Relaxed point defects in TaPtPd2 (I4/mmm)

Each is one defect in a periodic cell, named by the atoms that it adds and removes. Nearby atoms may have rearranged, and its site needn't be the most stable one. Unless it was free, the lattice is the bulk crystal's, which may come from another functional.

One Ta vacancy (Pd32Pt16Ta15), relaxed in r2SCAN:
63
Lattice="7.7698 7.7698 0 0 -7.7698 8.1281 15.5396 -15.5396 16.2563" pbc="T T T"
Pt 1.951 1.951 0
Ta 3.885 3.885 0
Pt 5.818 5.818 0
Pd 3.89 1.942 2.038
Pd 5.827 3.88 2.038
Ta 1.938 -1.938 4.042
Pt 0 -3.885 4.064
Pt 3.885 -3.885 4.064
Ta 5.832 -1.938 4.087
Pt 3.885 0 4.064
Pt 7.77 0 4.098
Ta 9.707 1.938 4.087
Pd 1.942 -3.88 6.09
Pd 5.827 -3.89 6.09
Pd 7.77 -1.954 6.08
Pd 3.88 -1.942 6.09
Pd 5.816 0 6.08
Pd 9.723 0 6.08
Pd 11.66 1.942 6.09
Pd 7.77 1.954 6.08
Ta 3.853 -7.77 8.128
Ta 7.77 -7.77 8.128
Pt 5.833 -5.833 8.128
Pt 9.707 -5.833 8.128
Ta 7.77 -3.853 8.128
Ta 11.655 -3.885 8.128
Pt 9.721 -1.951 8.128
Pt 13.603 -1.937 8.128
Pd 3.89 -9.712 10.166
Pd 7.77 -9.708 10.169
Pd 5.832 -7.77 10.169
Pd 9.708 -7.77 10.169
Pd 7.77 -5.832 10.169
Pd 11.65 -5.827 10.166
Pd 9.712 -3.89 10.166
Pd 13.597 -3.88 10.166
Pt 7.77 -11.655 12.192
Pt 11.655 -11.655 12.192
Ta 9.707 -9.707 12.215
Pt 11.655 -7.77 12.192
Ta 13.602 -5.832 12.17
Pd 9.712 -11.66 14.218
Pd 13.597 -11.65 14.218
Pd 11.66 -9.712 14.218
Pd 15.54 -9.708 14.216
Pd 13.602 -7.77 14.216
Pd 17.478 -7.77 14.216
Pd 15.54 -5.832 14.216
Pd 19.419 -5.827 14.218
Ta 11.687 -15.54 16.256
Pt 13.588 -13.588 16.256
Ta 15.54 -11.687 16.256
Pt 17.476 -9.707 16.256
Pd 11.65 -17.482 18.294
Pd 15.54 -17.493 18.304
Pd 13.586 -15.54 18.304
Pd 17.493 -15.54 18.304
Pd 15.54 -13.586 18.304
Pd 17.482 -11.65 18.294
Ta 13.602 -17.477 20.298
Pt 15.54 -15.54 20.287
Ta 17.477 -13.602 20.298
Ta 21.372 -13.602 20.343

One Pd vacancy (Pd31Pt16Ta16), relaxed in r2SCAN:
63
Lattice="7.7698 7.7698 0 0 -7.7698 8.1281 15.5396 -15.5396 16.2563" pbc="T T T"
Pd 5.827 3.885 2.032
Pt 0 -3.883 4.063
Ta 1.941 -1.938 4.06
Pt 3.883 -0.004 4.062
Pd 1.946 -3.89 6.098
Pd 5.832 -3.881 6.094
Pd 3.885 -1.942 6.096
Pd 7.77 -1.932 6.107
Pd 9.716 0.005 6.098
Pd 7.77 1.942 6.084
Pd 11.666 1.942 6.085
Ta 3.881 -7.768 8.133
Pt 5.826 -5.827 8.13
Pt 9.714 -5.827 8.13
Ta 7.77 -3.879 8.131
Ta 11.659 -3.886 8.133
Pt 9.716 -1.941 8.13
Pt 13.593 -1.944 8.13
Ta 15.54 -0.006 8.131
Pd 11.673 -5.827 10.146
Pd 3.885 -9.712 10.16
Pd 5.827 -7.77 10.16
Pd 9.713 -7.77 10.16
Pd 7.77 -5.827 10.16
Pd 9.713 -3.885 10.16
Pd 13.649 -3.936 10.16
Pd 15.54 -1.961 10.174
Pt 3.886 -11.65 12.19
Pt 11.653 -11.65 12.19
Ta 5.829 -9.717 12.188
Ta 9.711 -9.717 12.188
Pt 7.77 -7.771 12.191
Pt 11.656 -7.774 12.19
Pt 15.54 -7.708 12.18
Ta 9.718 -5.827 12.189
Ta 13.62 -5.827 12.175
Pt 15.54 -3.947 12.18
Pd 7.77 -13.597 14.236
Pd 9.707 -11.651 14.222
Pd 13.593 -11.66 14.226
Pd 11.655 -9.712 14.224
Pd 15.54 -9.723 14.235
Pd 13.602 -7.774 14.222
Pd 17.477 -7.774 14.222
Pd 19.414 -5.827 14.214
Ta 11.659 -15.538 16.261
Ta 15.54 -15.517 16.273
Pt 13.659 -13.597 16.268
Pt 17.42 -13.597 16.268
Ta 15.54 -11.677 16.273
Ta 19.42 -11.656 16.261
Pt 17.486 -9.714 16.259
Pt 21.363 -9.711 16.259
Pd 11.655 -17.482 18.288
Pd 15.54 -17.463 18.302
Pd 13.649 -15.488 18.288
Pd 17.43 -15.488 18.288
Pd 19.406 -13.597 18.275
Pd 17.43 -11.706 18.288
Ta 13.599 -17.478 20.316
Ta 17.46 -13.597 20.303
Ta 21.361 -13.597 20.317
Pd 21.363 -15.535 22.354

One Pt vacancy (Pd32Pt15Ta16), relaxed in r2SCAN:
63
Lattice="7.7698 7.7698 0 0 -7.7698 8.1281 15.5396 -15.5396 16.2563" pbc="T T T"
Ta 3.885 3.885 0
Pd 3.886 1.939 2.03
Pd 5.831 3.884 2.03
Pt 3.885 -3.885 4.064
Ta 5.831 -1.939 4.064
Pt 7.77 0 4.064
Ta 5.831 1.939 4.064
Ta 9.709 1.939 4.064
Pd 0 -5.828 6.096
Pd 5.831 -3.884 6.098
Pd 7.77 -1.942 6.096
Pd 5.828 0 6.096
Pd 9.712 0 6.096
Pd 11.654 1.939 6.098
Ta 3.885 -7.77 8.128
Pt 5.835 -5.835 8.119
Ta 7.77 -3.885 8.128
Ta 11.655 -3.885 8.128
Pt 9.704 -1.934 8.137
Pd 3.886 -9.709 10.158
Pd 7.77 -9.712 10.16
Pd 5.828 -7.77 10.16
Pd 9.712 -7.77 10.16
Pd 7.77 -5.828 10.16
Pd 11.654 -5.831 10.158
Pd 9.709 -3.886 10.158
Pd 13.6 -3.884 10.158
Pt 11.655 -11.655 12.192
Ta 9.709 -9.709 12.192
Ta 13.606 -9.703 12.192
Pt 11.664 -7.77 12.192
Ta 13.606 -5.837 12.192
Ta 17.473 -5.837 12.192
Pt 15.54 -3.895 12.192
Pd 9.709 -11.654 14.226
Pd 13.6 -11.656 14.226
Pd 11.654 -9.709 14.226
Pd 15.54 -9.68 14.165
Pd 13.629 -7.77 14.165
Pd 17.45 -7.77 14.165
Pd 15.54 -5.859 14.165
Pd 19.426 -5.831 14.226
Pt 9.704 -13.605 16.248
Pt 13.605 -9.704 16.248
Pt 17.474 -9.704 16.248
Ta 15.54 -7.77 16.212
Ta 11.655 -15.54 16.256
Ta 15.54 -15.54 16.301
Pt 13.605 -13.605 16.265
Pt 17.474 -13.605 16.265
Ta 15.54 -11.655 16.256
Pt 21.375 -9.704 16.265
Pd 11.654 -17.479 18.286
Pd 15.54 -17.45 18.347
Pd 13.629 -15.54 18.347
Pd 17.45 -15.54 18.347
Pd 15.54 -13.629 18.347
Pd 17.479 -11.654 18.286
Pt 15.54 -19.415 20.32
Ta 17.473 -17.473 20.32
Pt 19.415 -15.54 20.32
Pd 17.479 -19.426 22.354
Pd 19.426 -17.479 22.354
